Relaxed structures: Pt7Sn

In Pt7Sn, every Pt atom was replaced by Co or Ir. Each began in the structure of Pt7Sn, and the atoms and the lattice relaxed within its symmetry.

Pt7Sn (Fm-3m), relaxed in PBEsol (VASP):
{"group": "Fm-3m", "cell": {"a": 7.923}, "sites": [["Pt", "4a", 0, 0, 0], ["Pt", "24d", 0, 0.25, 0.25], ["Sn", "4b", 0, 0, 0.5]]}

Pt7Sn (Fm-3m), relaxed in OFR2 (VASP):
{"group": "Fm-3m", "cell": {"a": 7.937}, "sites": [["Pt", "4a", 0, 0, 0], ["Pt", "24d", 0, 0.25, 0.25], ["Sn", "4b", 0, 0, 0.5]]}

Pt7Sn (Fm-3m), relaxed in HSE03 (VASP):
{"group": "Fm-3m", "cell": {"a": 7.955}, "sites": [["Pt", "4a", 0, 0, 0], ["Pt", "24d", 0, 0.25, 0.25], ["Sn", "4b", 0, 0, 0.5]]}

Pt7Sn (Fm-3m), relaxed in LDA (SIESTA):
{"group": "Fm-3m", "cell": {"a": 7.882}, "sites": [["Pt", "4a", 0, 0, 0], ["Pt", "24d", 0, 0.25, 0.25], ["Sn", "4b", 0, 0, 0.5]]}

Ir7Sn (Fm-3m), relaxed in OFR2 (VASP):
{"group": "Fm-3m", "cell": {"a": 7.777}, "sites": [["Ir", "4a", 0, 0, 0], ["Ir", "24d", 0, 0.25, 0.25], ["Sn", "4b", 0, 0, 0.5]]}

Ir7Sn (Fm-3m), relaxed in HSE03 (VASP):
{"group": "Fm-3m", "cell": {"a": 7.774}, "sites": [["Ir", "4a", 0, 0, 0], ["Ir", "24d", 0, 0.25, 0.25], ["Sn", "4b", 0, 0, 0.5]]}

Ir7Sn (Fm-3m), relaxed in LDA (SIESTA):
{"group": "Fm-3m", "cell": {"a": 7.739}, "sites": [["Ir", "4a", 0, 0, 0], ["Ir", "24d", 0, 0.25, 0.25], ["Sn", "4b", 0, 0, 0.5]]}

Ir7Sn (Fm-3m), held on the lattice of Pt7Sn, relaxed in r2SCAN (VASP):
{"group": "Fm-3m", "cell": {"a": 7.974}, "sites": [["Ir", "4a", 0, 0, 0], ["Ir", "24d", 0, 0.25, 0.25], ["Sn", "4b", 0, 0, 0.5]]}

Ir7Sn (Fm-3m), held on the lattice of Pt7Sn, relaxed in PBEsol (VASP):
{"group": "Fm-3m", "cell": {"a": 7.923}, "sites": [["Ir", "4a", 0, 0, 0], ["Ir", "24d", 0, 0.25, 0.25], ["Sn", "4b", 0, 0, 0.5]]}

Ir7Sn (Fm-3m), held on the lattice of Pt7Sn, relaxed in OFR2 (VASP):
{"group": "Fm-3m", "cell": {"a": 7.937}, "sites": [["Ir", "4a", 0, 0, 0], ["Ir", "24d", 0, 0.25, 0.25], ["Sn", "4b", 0, 0, 0.5]]}
